Relaxed structures: Mn2Cl2BrI

One point defect at a time was put into Mn2Cl2BrI: Cl vacancy (site 2 of 2); I vacancy. The perfect cell has 24 atoms. Its lattice was held, and the atoms relaxed.

A neutral Cl vacancy (site 2 of 2) in Mn2Cl2BrI (Cm), 24-atom cell, spin-polarized, relaxed in r2SCAN+rVV10:
23
Lattice="7.6771 0 0 -3.8385 6.6614 0.0001 3.8385 -2.2204 12.2679" pbc="T T T"
Cl 0 2.178 1.203
Cl -1.951 5.573 1.214
Cl 1.951 5.573 1.214
Cl 3.839 2.226 1.274
I 0 4.392 4.053
I 1.926 1.076 4.747
I 5.751 1.076 4.747
I 3.839 4.528 4.912
Mn 0 2.565 6.077
Mn -1.382 5.359 6.228
Mn 1.382 5.359 6.228
Mn 3.839 2.268 6.517
Cl 1.766 3.329 7.684
Cl 5.911 3.329 7.684
Cl 3.839 0.075 7.789
Br 5.784 -1.105 10.671
Br 9.57 -1.105 10.671
Br 3.839 2.225 10.714
Br 7.677 2.177 10.679
Mn 0 4.43 12.133
Mn 7.677 -2.209 12.22
Mn 5.765 1.101 12.215
Mn 9.589 1.101 12.215

A neutral Cl vacancy (site 2 of 2) in Mn2Cl2BrI (Cm), 24-atom cell, spin-polarized, relaxed in rVV10:
23
Lattice="7.7293 0 0 -3.8646 6.7154 -0.0005 3.8646 -2.2394 12.1441" pbc="T T T"
Cl 0 2.191 1.221
Cl -1.968 5.627 1.229
Cl 1.968 5.627 1.229
Cl 3.865 2.246 1.303
I 0 4.441 3.985
I 1.914 1.075 4.707
I 5.816 1.075 4.707
I 3.865 4.524 4.78
Mn 0 2.651 6.019
Mn -1.409 5.381 6.151
Mn 1.409 5.381 6.151
Mn 3.865 2.284 6.459
Cl 1.797 3.379 7.637
Cl 5.932 3.379 7.637
Cl 3.865 0.039 7.713
Br 5.827 -1.112 10.534
Br 9.631 -1.112 10.534
Br 7.729 2.187 10.545
Br 3.865 2.241 10.588
Mn 0 4.464 12.007
Mn 7.729 -2.219 12.101
Mn 5.807 1.104 12.1
Mn 9.652 1.104 12.1

A neutral I vacancy in Mn2Cl2BrI (Cm), 24-atom cell, spin-polarized, relaxed in r2SCAN+rVV10:
23
Lattice="7.6771 0 0 -3.8385 6.6614 0.0001 3.8385 -2.2204 12.2679" pbc="T T T"
Mn 0 0.036 0.005
Cl 3.839 2.236 1.241
Cl 0 2.279 1.275
Cl -1.894 5.575 1.266
Cl 1.894 5.575 1.266
I 3.839 4.301 4.413
I 1.865 1.044 4.55
I 5.813 1.044 4.55
Mn 3.839 2.094 6.314
Mn 6.262 -1.067 6.419
Mn 9.092 -1.067 6.419
Mn 7.677 2.047 6.432
Cl 3.839 -0.123 7.421
Cl 1.864 3.365 7.46
Cl 5.813 3.365 7.46
Cl 7.677 0.194 7.975
Br 5.738 -1.094 10.719
Br 9.616 -1.094 10.719
Br 3.839 2.236 10.675
Br 7.677 2.281 10.745
Mn 7.677 -2.204 12.198
Mn 1.922 1.137 12.215
Mn 5.755 1.137 12.215
